Relaxed crystal structures

MgB4 (Pnma), relaxed in PBEsol:
{"group": "Pnma", "cell": {"a": 5.439, "b": 4.38, "c": 7.415}, "sites": [["Mg", "4c", 0.0486, 0.25, 0.138], ["B", "4c", 0.054, 0.25, 0.6464], ["B", "4c", 0.222, 0.25, 0.8458], ["B", "8d", 0.1329, 0.0579, 0.4369]]}

FeB2 (Pnma), relaxed in PBEsol:
{"group": "Pnma", "cell": {"a": 4.774, "b": 4.772, "c": 3.701}, "sites": [["Fe", "4c", 0.0205, 0.25, 0.1243], ["B", "8d", 0.1628, 0.0684, 0.6078]]}

Fe (P63/mmc), no spin, relaxed in r2SCAN:
{"group": "P6_3/mmc", "cell": {"a": 2.434, "c": 3.845}, "sites": [["Fe", "2c", "1/3", "2/3", 0.25]]}
